Relaxed structures: Pnma CaTiO3(010) on Pm-3m LaAlO3(100)

2 cells of CaTiO3(010) on 4 of LaAlO3(100), with [10-1] along [010]; the film is strained by −0.4% and −1.9% in the plane and +0.9% along its normal. The learned potential PET-MAD placed the film on the substrate, for up to three pairs of terminations. DFT then relaxed up to 6 Å on each side of the interface, with the rest of the substrate held and the rest of the film rigid, and the same atoms of each slab alone.

The interface (20 Al, 20 Ca, 20 La, 120 O and 20 Ti atoms), relaxed in r2SCAN+rVV10:
200
Lattice="7.5497 0 0 0 7.5497 0 0 0 51.2" pbc="T T F"
O 5.663 3.775 6.763
O 1.887 1.883 8.069
La 3.934 3.773 8.057
La 7.397 3.777 8.055
O 1.878 5.673 8.07
O 5.656 1.515 8.218
O 5.662 6.032 8.219
La 3.807 -0.001 8.337
La 7.521 7.549 8.337
O 5.663 3.773 9.849
O 1.889 0 10.035
O 0 1.873 10.05
Al 1.887 1.929 10
Al 1.886 5.62 10.001
O 3.774 1.874 10.053
Al 5.662 1.863 10.079
O 1.887 3.775 10.135
O 0 5.674 10.055
O 3.774 5.673 10.05
Al 5.662 5.685 10.079
O 5.662 7.548 10.341
O 1.886 1.855 11.949
La 0.015 3.777 11.942
La 3.756 3.777 11.941
O 1.888 5.694 11.949
La 0.033 0.003 11.973
La 3.739 0.002 11.972
O 5.664 2.01 11.951
O 5.661 5.537 11.95
O 1.887 0 13.838
O 5.662 0 13.838
O 0 1.887 13.838
Al 1.887 1.887 13.838
O 3.775 1.887 13.838
Al 5.662 1.887 13.838
O 1.887 3.775 13.838
O 5.662 3.775 13.838
O 0 5.662 13.838
Al 1.887 5.662 13.838
O 3.775 5.662 13.838
Al 5.662 5.662 13.838
La 0 0 15.725
La 3.775 0 15.725
O 1.887 1.887 15.725
O 5.662 1.887 15.725
La 0 3.775 15.725
La 3.775 3.775 15.725
O 1.887 5.662 15.725
O 5.662 5.662 15.725
O 1.887 0 17.612
O 5.662 0 17.612
O 0 1.887 17.612
Al 1.887 1.887 17.612
O 3.775 1.887 17.612
Al 5.662 1.887 17.612
O 1.887 3.775 17.612
O 5.662 3.775 17.612
O 0 5.662 17.612
Al 1.887 5.662 17.612
O 3.775 5.662 17.612
Al 5.662 5.662 17.612
La 0 0 19.5
La 3.775 0 19.5
O 1.887 1.887 19.5
O 5.662 1.887 19.5
La 0 3.775 19.5
La 3.775 3.775 19.5
O 1.887 5.662 19.5
O 5.662 5.662 19.5
O 3.78 1.914 21.338
O 5.704 3.775 21.334
O 7.546 5.717 21.336
O 7.546 1.836 21.427
Al 1.898 1.879 21.375
Al 5.652 1.907 21.408
O 1.856 3.773 21.37
O 3.779 5.633 21.428
Al 5.673 5.644 21.409
Al 1.878 5.669 21.377
O 1.928 7.548 21.389
O 5.622 0.002 21.5
La 3.73 0.011 23.299
O 1.963 1.897 23.253
O 5.569 2.061 23.349
La 0.066 3.771 23.256
La 3.701 3.773 23.25
O 5.76 5.497 23.344
O 1.802 5.639 23.256
La 0.047 7.547 23.287
O 7.51 2.015 24.974
O 3.823 5.612 24.956
O 1.837 7.536 25.018
O 5.736 0 25.214
Al 5.681 1.758 25.213
Al 1.883 1.889 25.181
O 3.816 1.906 25.225
O 1.95 3.764 25.173
Al 1.907 5.627 25.176
Al 5.669 5.79 25.203
O 7.497 5.481 25.253
O 5.78 2.37 26.908
O 5.421 5.367 26.942
O 1.673 1.747 27.002
Ca 0.148 3.716 26.982
Ca 3.747 3.701 26.986
O 2.048 5.842 26.999
Ca 0.188 7.435 26.983
Ca 3.764 7.461 26.999
O 5.989 0.029 28.495
O 3.774 1.536 28.636
O 2.242 3.781 28.701
O 7.539 5.321 28.658
Ti 5.617 1.933 28.844
Ti 5.647 5.697 28.846
Ti 1.866 1.918 28.899
Ti 1.856 5.666 28.912
O 1.523 0.006 29.131
O 7.536 2.246 29.128
O 3.769 6.045 29.121
O 5.301 3.797 29.187
Ca 3.625 0.136 30.8
Ca 7.42 0.194 30.795
O 5.459 1.565 30.78
O 2.221 2.093 30.811
Ca 7.343 3.917 30.786
Ca 3.639 3.95 30.811
O 1.664 5.342 30.814
O 5.974 5.923 30.786
O 1.561 0.018 32.411
O 7.542 2.223 32.408
O 5.336 3.793 32.411
O 3.767 5.997 32.408
Ti 1.877 1.907 32.712
Ti 5.654 1.907 32.713
Ti 1.879 5.682 32.713
Ti 5.652 5.682 32.712
O 5.969 0.022 33.012
O 3.764 1.593 33.017
O 2.195 3.797 33.012
O 7.539 5.367 33.017
O 1.526 1.698 34.635
O 5.87 2.261 34.634
Ca 3.88 3.628 34.635
Ca 0.158 3.683 34.635
O 5.301 5.473 34.635
O 2.095 6.036 34.634
Ca 0.105 7.402 34.635
Ca 3.933 7.458 34.635
O 5.97 0.023 36.256
O 3.764 1.596 36.253
O 2.195 3.798 36.256
O 7.539 5.371 36.253
Ti 1.878 1.906 36.558
Ti 5.654 1.906 36.556
Ti 1.879 5.681 36.556
Ti 5.652 5.681 36.558
O 1.563 0.019 36.859
O 7.543 2.224 36.861
O 5.338 3.794 36.859
O 3.768 5.999 36.861
Ca 3.6 0.132 38.48
Ca 7.425 0.183 38.478
O 5.436 1.555 38.479
O 2.229 2.116 38.479
Ca 7.375 3.907 38.48
Ca 3.65 3.958 38.478
O 1.661 5.33 38.479
O 6.004 5.891 38.479
O 1.581 0.006 40.066
O 0.002 2.2 40.065
O 5.356 3.781 40.066
O 3.776 5.975 40.065
Ti 1.859 1.932 40.362
Ti 5.622 1.919 40.363
Ti 1.847 5.694 40.363
Ti 5.634 5.707 40.362
O 5.98 0.009 40.696
O 3.773 1.575 40.698
O 2.205 3.784 40.696
O 7.548 5.35 40.698
O 1.52 1.66 42.292
O 5.896 2.26 42.292
O 5.294 5.435 42.292
O 2.122 6.034 42.292
Ca 3.822 3.607 42.418
Ca 0.172 3.732 42.418
Ca 0.047 7.382 42.418
Ca 3.947 7.507 42.418
O 5.816 0.055 43.946
O 3.728 1.741 43.944
O 2.041 3.83 43.946
O 7.503 5.516 43.944
Ti 1.86 1.782 44.109
Ti 5.773 1.92 44.109
Ti 5.635 5.557 44.109
Ti 1.998 5.695 44.109
O 1.59 0.029 44.48
O 7.529 2.195 44.477
O 5.365 3.804 44.48
O 3.754 5.97 44.477

The strained slab of Pnma CaTiO3(010) alone (20 Ca, 60 O and 20 Ti atoms), relaxed in r2SCAN+rVV10:
100
Lattice="7.5497 0 0 0 7.5497 0 0 0 30.72" pbc="T T F"
O 1.586 1.764 6.592
O 5.797 2.205 6.592
O 5.359 5.545 6.592
O 2.019 5.975 6.592
Ca 0.085 3.571 6.784
Ca 3.991 3.709 6.785
Ca 3.85 7.347 6.784
Ca 0.215 7.479 6.785
O 6.042 0.022 8.267
O 3.768 1.521 8.264
O 2.266 3.795 8.264
O 7.541 5.295 8.264
Ti 1.909 1.89 8.477
Ti 5.672 1.879 8.476
Ti 1.895 5.652 8.479
Ti 5.683 5.667 8.477
O 1.496 0.024 8.762
O 7.538 2.293 8.762
O 5.27 3.801 8.762
O 3.762 6.067 8.762
O 5.449 1.581 10.439
O 2.211 2.111 10.438
O 1.674 5.352 10.438
O 5.985 5.888 10.439
Ca 3.614 0.144 10.464
Ca 7.419 0.176 10.464
Ca 3.645 3.949 10.465
Ca 7.385 3.918 10.464
O 1.565 0.017 12.05
O 7.546 2.221 12.048
O 5.34 3.791 12.05
O 3.771 5.996 12.048
Ti 1.882 1.905 12.351
Ti 5.658 1.906 12.352
Ti 1.883 5.681 12.352
Ti 5.657 5.68 12.351
O 5.974 0.021 12.651
O 3.768 1.591 12.656
O 2.199 3.796 12.651
O 7.543 5.366 12.656
O 1.531 1.697 14.274
O 5.875 2.26 14.273
Ca 3.884 3.626 14.274
Ca 0.162 3.682 14.275
O 5.306 5.472 14.274
O 2.1 6.035 14.273
Ca 0.109 7.401 14.274
Ca 3.937 7.457 14.275
O 5.974 0.022 15.895
O 3.769 1.595 15.892
O 2.199 3.797 15.895
O 7.543 5.37 15.892
Ti 1.882 1.904 16.197
Ti 5.658 1.905 16.195
Ti 1.883 5.68 16.195
Ti 5.657 5.679 16.197
O 1.567 0.018 16.498
O 7.547 2.223 16.5
O 5.342 3.792 16.498
O 3.772 5.998 16.5
Ca 3.604 0.131 18.119
Ca 7.429 0.182 18.117
O 5.44 1.554 18.118
O 2.233 2.115 18.119
Ca 7.379 3.905 18.119
Ca 3.654 3.957 18.117
O 1.665 5.329 18.118
O 6.008 5.889 18.119
O 1.585 0.004 19.705
O 0.006 2.199 19.704
O 5.36 3.779 19.705
O 3.781 5.974 19.704
Ti 1.863 1.93 20.002
Ti 5.626 1.918 20.002
Ti 1.851 5.692 20.002
Ti 5.638 5.705 20.002
O 5.984 0.007 20.335
O 3.777 1.573 20.337
O 2.21 3.782 20.335
O 0.002 5.348 20.337
O 1.524 1.659 21.931
O 5.901 2.258 21.931
O 5.299 5.434 21.931
O 2.126 6.033 21.931
Ca 3.826 3.606 22.057
Ca 0.176 3.731 22.058
Ca 0.051 7.38 22.057
Ca 3.951 7.505 22.058
O 5.82 0.053 23.585
O 3.732 1.74 23.583
O 2.046 3.828 23.585
O 7.507 5.515 23.583
Ti 1.864 1.781 23.748
Ti 5.777 1.919 23.748
Ti 5.639 5.556 23.748
Ti 2.003 5.694 23.748
O 1.594 0.028 24.119
O 7.533 2.194 24.116
O 5.369 3.803 24.119
O 3.758 5.969 24.116

The interface (20 Al, 20 Ca, 20 La, 120 O and 20 Ti atoms), relaxed in r2SCAN+rVV10:
200
Lattice="7.5497 0 0 0 7.5497 0 0 0 50.4" pbc="T T F"
Al 5.663 1.917 7.037
O 0.111 2.016 6.983
O 3.663 2.019 6.982
O 0.109 5.532 6.983
O 3.662 5.53 6.982
Al 5.663 5.633 7.037
O 5.662 7.549 6.994
Al 1.887 1.713 7.142
O 5.663 3.774 7.083
Al 1.886 5.838 7.143
O 1.888 0 7.272
La 3.849 0.001 8.864
La 7.475 0.002 8.863
O 5.661 1.831 8.879
O 1.887 2.134 8.886
La 3.841 3.777 8.857
La 7.483 3.776 8.858
O 1.887 5.41 8.885
O 5.661 5.715 8.879
O 5.661 3.774 10.737
O 1.886 7.548 10.652
Al 1.888 1.913 10.769
O 3.782 1.868 10.767
Al 5.662 1.879 10.788
O 7.543 1.874 10.767
Al 1.888 5.634 10.769
O 3.781 5.678 10.767
Al 5.662 5.668 10.787
O 7.543 5.672 10.767
O 5.666 7.549 10.797
O 1.892 3.774 10.903
La 0 0 12.65
La 3.775 0 12.65
O 1.887 1.887 12.65
O 5.662 1.887 12.65
La 0 3.775 12.65
La 3.775 3.775 12.65
O 1.887 5.662 12.65
O 5.662 5.662 12.65
O 1.887 0 14.537
O 5.662 0 14.537
O 0 1.887 14.537
Al 1.887 1.887 14.537
O 3.775 1.887 14.537
Al 5.662 1.887 14.537
O 1.887 3.775 14.537
O 5.662 3.775 14.537
O 0 5.662 14.537
Al 1.887 5.662 14.537
O 3.775 5.662 14.537
Al 5.662 5.662 14.537
La 0 0 16.425
La 3.775 0 16.425
O 1.887 1.887 16.425
O 5.662 1.887 16.425
La 0 3.775 16.425
La 3.775 3.775 16.425
O 1.887 5.662 16.425
O 5.662 5.662 16.425
O 1.887 0 18.312
O 5.662 0 18.312
O 0 1.887 18.312
Al 1.887 1.887 18.312
O 3.775 1.887 18.312
Al 5.662 1.887 18.312
O 1.887 3.775 18.312
O 5.662 3.775 18.312
O 0 5.662 18.312
Al 1.887 5.662 18.312
O 3.775 5.662 18.312
Al 5.662 5.662 18.312
La 0.004 0.004 20.211
O 1.857 1.94 20.204
O 5.691 1.871 20.208
La 0.004 3.775 20.194
La 3.771 3.778 20.182
O 1.909 5.607 20.203
O 5.635 5.674 20.206
La 3.781 7.547 20.206
O 1.967 0 21.949
Al 1.89 1.865 22.097
Al 5.66 1.856 22.1
O 3.78 1.971 22.053
O 5.736 3.774 22.072
Al 1.871 5.686 22.097
Al 5.673 5.693 22.098
O 7.539 5.735 22.055
O 5.568 7.548 22.119
O 7.541 1.817 22.165
O 1.812 3.775 22.157
O 3.779 5.596 22.152
La 3.852 3.767 23.854
La 7.546 3.797 23.923
O 1.951 1.639 23.991
O 1.786 5.887 23.989
La 3.684 7.538 24.05
La 0.048 0.021 24.094
O 5.579 1.87 24.069
O 5.737 5.651 24.073
O 1.992 3.764 25.075
O 7.522 2.251 25.911
O 3.728 5.937 25.924
O 5.24 3.762 25.966
O 1.516 7.548 26.013
Ti 5.668 1.903 26.14
Ti 5.633 5.597 26.148
O 5.949 7.539 26.125
O 3.736 1.59 26.185
Ti 1.879 2.064 26.164
O 7.519 5.286 26.202
Ti 1.902 5.428 26.169
O 2.055 3.757 27.222
O 5.818 2.072 28.023
O 5.436 5.551 28.031
Ca 0.111 7.392 27.963
Ca 3.715 7.504 27.978
O 1.608 1.566 28.134
O 2.021 6.016 28.121
Ca 0.054 3.624 28.185
Ca 3.969 3.683 28.259
O 3.807 1.507 29.732
O 0.006 5.289 29.763
O 6.099 7.543 29.777
O 2.278 3.753 29.867
Ti 1.881 1.881 30.014
Ti 1.863 5.658 30.011
Ti 5.679 5.723 30.046
Ti 5.641 1.841 30.056
O 5.358 3.754 30.24
O 0.001 2.222 30.28
O 3.815 5.986 30.253
O 1.596 7.528 30.386
Ca 3.61 0.102 31.946
Ca 7.435 0.153 31.944
O 5.446 1.525 31.945
O 2.239 2.086 31.945
Ca 3.66 3.928 31.944
Ca 7.385 3.877 31.946
O 1.671 5.3 31.945
O 6.014 5.861 31.945
O 0.003 2.192 33.563
O 5.346 3.763 33.565
O 3.777 5.967 33.563
O 1.572 7.537 33.565
Ti 1.888 1.877 33.867
Ti 5.664 1.877 33.867
Ti 1.89 5.652 33.867
Ti 5.663 5.652 33.867
O 3.774 1.562 34.171
O 2.205 3.767 34.166
O -0.001 5.337 34.171
O 5.98 7.542 34.166
O 1.537 1.668 35.789
O 5.881 2.231 35.789
Ca 3.89 3.598 35.789
Ca 0.168 3.653 35.79
O 5.312 5.443 35.789
O 2.106 6.006 35.789
Ca 0.115 7.372 35.789
Ca 3.943 7.428 35.79
O 3.775 1.566 37.407
O 2.205 3.768 37.41
O 0 5.341 37.407
O 5.98 7.543 37.41
Ti 1.888 1.876 37.712
Ti 5.664 1.876 37.711
Ti 1.889 5.651 37.711
Ti 5.663 5.651 37.712
O 0.004 2.194 38.016
O 5.348 3.764 38.014
O 3.778 5.969 38.016
O 1.573 7.538 38.014
Ca 3.627 0.115 39.597
Ca 7.426 0.139 39.595
O 5.457 1.551 39.613
O 2.216 2.082 39.613
Ca 3.651 3.914 39.595
Ca 7.402 3.89 39.597
O 1.683 5.326 39.613
O 5.99 5.857 39.613
O 7.54 2.264 41.299
O 5.275 3.774 41.298
O 3.765 6.039 41.299
O 1.5 7.548 41.298
Ti 1.911 1.865 41.583
Ti 5.675 1.855 41.583
Ti 1.9 5.63 41.583
Ti 5.686 5.64 41.583
O 3.768 1.504 41.793
O 2.257 3.77 41.794
O 7.543 5.279 41.793
O 6.031 7.545 41.794
Ca 0.079 3.546 43.272
Ca 3.991 3.686 43.27
Ca 3.854 7.321 43.272
Ca 0.216 7.461 43.27
O 1.59 1.744 43.462
O 5.797 2.176 43.461
O 5.365 5.519 43.462
O 2.022 5.951 43.461

The strained slab of Pnma CaTiO3(010) alone (20 Ca, 60 O and 20 Ti atoms), relaxed in r2SCAN+rVV10:
100
Lattice="7.5497 0 0 0 7.5497 0 0 0 30.72" pbc="T T F"
O 7.542 2.153 6.595
O 5.386 3.772 6.596
O 3.767 5.928 6.594
O 1.612 7.547 6.596
Ti 1.871 1.759 6.96
Ti 5.781 1.893 6.96
Ti 5.646 5.533 6.96
Ti 2.006 5.668 6.96
O 5.823 0.019 7.135
O 3.745 1.716 7.136
O 2.049 3.794 7.135
O 7.519 5.49 7.135
Ca 3.833 3.581 8.65
Ca 0.183 3.707 8.649
Ca 0.058 7.356 8.649
Ca 3.958 7.481 8.649
O 1.538 1.622 8.778
O 5.918 2.225 8.778
O 5.313 5.397 8.778
O 2.143 6 8.778
O 3.788 1.55 10.375
O 2.215 3.751 10.377
O 0.013 5.325 10.375
O 5.989 7.526 10.377
Ti 1.874 1.899 10.708
Ti 5.64 1.89 10.708
Ti 1.865 5.665 10.708
Ti 5.649 5.673 10.707
O 0.015 2.165 11.019
O 5.374 3.749 11.016
O 3.79 5.94 11.018
O 1.599 7.524 11.016
Ca 3.613 0.101 12.603
Ca 7.438 0.153 12.601
O 5.449 1.525 12.602
O 2.242 2.086 12.602
Ca 3.663 3.928 12.601
Ca 7.388 3.876 12.603
O 1.674 5.3 12.602
O 6.017 5.86 12.602
O 0.005 2.192 14.22
O 5.349 3.762 14.222
O 3.78 5.967 14.22
O 1.574 7.537 14.222
Ti 1.89 1.876 14.524
Ti 5.667 1.877 14.524
Ti 1.892 5.651 14.524
Ti 5.665 5.651 14.524
O 3.777 1.562 14.828
O 2.208 3.766 14.823
O 0.002 5.337 14.828
O 5.982 7.541 14.823
O 1.54 1.668 16.446
O 5.883 2.231 16.446
Ca 3.893 3.597 16.446
Ca 0.171 3.653 16.447
O 5.314 5.443 16.446
O 2.108 6.005 16.446
Ca 0.118 7.372 16.446
Ca 3.945 7.428 16.447
O 3.777 1.566 18.064
O 2.208 3.768 18.067
O 0.002 5.34 18.064
O 5.982 7.542 18.067
Ti 1.891 1.875 18.369
Ti 5.667 1.876 18.368
Ti 1.892 5.651 18.368
Ti 5.665 5.65 18.369
O 0.006 2.194 18.673
O 5.351 3.763 18.671
O 3.781 5.968 18.673
O 1.576 7.538 18.671
Ca 3.63 0.114 20.254
Ca 7.429 0.139 20.252
O 5.46 1.551 20.27
O 2.218 2.082 20.27
Ca 3.654 3.913 20.252
Ca 7.405 3.889 20.254
O 1.685 5.326 20.27
O 5.993 5.857 20.27
O 7.543 2.264 21.956
O 5.278 3.773 21.955
O 3.768 6.038 21.956
O 1.503 7.548 21.955
Ti 1.914 1.865 22.24
Ti 5.677 1.854 22.24
Ti 1.902 5.629 22.24
Ti 5.689 5.64 22.24
O 3.771 1.504 22.451
O 2.259 3.77 22.451
O 7.545 5.278 22.451
O 6.034 7.545 22.451
Ca 0.082 3.545 23.929
Ca 3.994 3.686 23.927
Ca 3.857 7.32 23.929
Ca 0.219 7.461 23.927
O 1.593 1.743 24.119
O 5.799 2.176 24.118
O 5.367 5.518 24.119
O 2.024 5.951 24.118

The interface (20 Al, 20 Ca, 20 La, 120 O and 20 Ti atoms), relaxed in r2SCAN+rVV10:
200
Lattice="7.5497 0 0 0 7.5497 0 0 0 51.2" pbc="T T F"
O 5.663 3.775 6.731
O 1.887 1.883 8.036
La 3.934 3.773 8.024
La 7.397 3.777 8.022
O 1.878 5.673 8.037
O 5.656 1.515 8.185
O 5.662 6.032 8.187
La 3.807 -0.001 8.304
La 7.521 7.549 8.305
O 5.663 3.773 9.816
O 1.889 0 10.002
O 0 1.873 10.018
Al 1.887 1.929 9.968
O 3.774 1.874 10.021
Al 5.662 1.863 10.047
Al 1.886 5.62 9.968
O 0 5.674 10.022
O 3.774 5.673 10.018
Al 5.662 5.685 10.047
O 1.887 3.775 10.102
O 5.662 7.548 10.309
La 0.033 0.003 11.94
La 3.739 0.002 11.939
O 1.886 1.855 11.916
O 5.664 2.01 11.918
La 0.015 3.777 11.909
La 3.756 3.777 11.908
O 5.661 5.537 11.918
O 1.888 5.694 11.917
O 1.887 0 13.805
O 5.662 0 13.805
O 0 1.887 13.805
Al 1.887 1.887 13.805
O 3.775 1.887 13.805
Al 5.662 1.887 13.805
O 1.887 3.775 13.805
O 5.662 3.775 13.805
O 0 5.662 13.805
Al 1.887 5.662 13.805
O 3.775 5.662 13.805
Al 5.662 5.662 13.805
La 0 0 15.693
La 3.775 0 15.693
O 1.887 1.887 15.693
O 5.662 1.887 15.693
La 0 3.775 15.693
La 3.775 3.775 15.693
O 1.887 5.662 15.693
O 5.662 5.662 15.693
O 1.887 0 17.58
O 5.662 0 17.58
O 0 1.887 17.58
Al 1.887 1.887 17.58
O 3.775 1.887 17.58
Al 5.662 1.887 17.58
O 1.887 3.775 17.58
O 5.662 3.775 17.58
O 0 5.662 17.58
Al 1.887 5.662 17.58
O 3.775 5.662 17.58
Al 5.662 5.662 17.58
La 0 0 19.467
La 3.775 0 19.467
O 1.887 1.887 19.467
O 5.662 1.887 19.467
La 0 3.775 19.467
La 3.775 3.775 19.467
O 1.887 5.662 19.467
O 5.662 5.662 19.467
O 5.678 3.775 21.237
Al 1.889 1.881 21.335
O 1.876 3.775 21.339
Al 1.887 5.668 21.332
O 1.902 7.549 21.296
O 3.784 1.892 21.371
Al 5.661 1.92 21.372
O 7.541 1.863 21.376
Al 5.662 5.63 21.382
O 3.782 5.655 21.376
O 7.542 5.684 21.373
O 5.648 0.001 21.493
La 0.085 0.002 23.245
O 1.89 1.861 23.203
La 0.078 3.774 23.249
La 3.695 3.777 23.246
O 1.884 5.687 23.206
La 3.693 -0.001 23.262
O 5.656 2.2 23.345
O 5.662 5.358 23.352
O 5.685 7.549 24.755
O 1.909 3.77 24.879
O 1.865 7.545 24.884
Al 5.67 1.703 25.094
Al 1.885 1.898 25.114
Al 1.882 5.66 25.09
Al 5.671 5.857 25.145
O 3.799 1.887 25.205
O 7.523 1.971 25.201
O 7.489 5.516 25.22
O 3.832 5.602 25.209
O 5.661 2.083 26.871
O 1.881 5.757 26.944
O 5.665 5.479 27.001
O 1.889 1.75 27.078
Ti 3.807 1.746 27.26
Ti 7.522 1.723 27.26
Ti 0.038 5.493 27.277
Ti 3.748 5.48 27.255
O 7.375 7.504 27.289
O 3.663 3.717 27.396
O 3.942 7.502 27.589
O 0.119 3.727 27.699
Ca 5.718 3.581 29.109
Ca 1.954 7.384 29.051
O 7.2 1.662 29.179
O 3.961 2.009 29.176
Ca 1.989 3.604 29.168
O 3.453 5.497 29.183
O 0.152 5.868 29.174
Ca 5.737 7.374 29.171
O 1.862 1.444 30.762
O 5.637 5.22 30.78
O 0.363 3.706 30.854
O 4.152 7.479 30.891
Ti 3.715 1.807 31.099
Ti 7.509 1.852 31.096
Ti 3.732 5.635 31.101
Ti 7.489 5.591 31.098
O 3.4 3.699 31.344
O 5.639 2.176 31.358
O 1.862 5.941 31.36
O 7.179 7.477 31.375
Ca 1.682 0.047 33.009
Ca 5.507 0.099 33.007
O 3.518 1.471 33.008
O 0.311 2.031 33.008
Ca 5.457 3.822 33.009
Ca 1.732 3.873 33.007
O 7.293 5.245 33.008
O 4.086 5.806 33.008
O 5.624 2.138 34.626
O 3.418 3.708 34.628
O 1.849 5.913 34.626
O 7.193 7.483 34.628
Ti 3.736 1.822 34.93
Ti 7.509 1.822 34.93
Ti 3.734 5.597 34.93
Ti 7.511 5.597 34.93
O 1.846 1.508 35.234
O 0.277 3.712 35.23
O 5.621 5.283 35.234
O 4.051 7.487 35.23
O 7.158 1.614 36.852
O 3.952 2.176 36.852
Ca 1.962 3.543 36.852
Ca 5.789 3.599 36.853
O 3.383 5.389 36.852
O 0.177 5.951 36.852
Ca 5.736 7.318 36.852
Ca 2.014 7.373 36.853
O 1.846 1.512 38.47
O 0.277 3.713 38.473
O 5.621 5.287 38.47
O 4.051 7.488 38.473
Ti 3.736 1.822 38.774
Ti 7.509 1.821 38.775
Ti 3.734 5.596 38.775
Ti 7.51 5.597 38.774
O 5.625 2.14 39.079
O 3.42 3.709 39.077
O 1.85 5.914 39.079
O 7.194 7.484 39.077
Ca 1.699 0.06 40.66
Ca 5.498 0.085 40.659
O 3.529 1.497 40.676
O 0.287 2.028 40.676
Ca 5.474 3.835 40.66
Ca 1.723 3.859 40.659
O 7.304 5.272 40.676
O 4.062 5.803 40.676
O 5.612 2.209 42.362
O 3.347 3.719 42.361
O 1.837 5.984 42.362
O 7.122 7.494 42.361
Ti 3.746 1.8 42.646
Ti 7.532 1.811 42.646
Ti 3.758 5.586 42.646
Ti 7.521 5.575 42.646
O 1.839 1.449 42.856
O 0.328 3.716 42.857
O 5.614 5.224 42.856
O 4.103 7.491 42.857
Ca 5.7 3.491 44.335
Ca 2.063 3.632 44.333
Ca 1.926 7.266 44.335
Ca 5.838 7.407 44.333
O 7.211 1.689 44.525
O 3.868 2.122 44.524
O 3.437 5.464 44.525
O 0.093 5.896 44.524
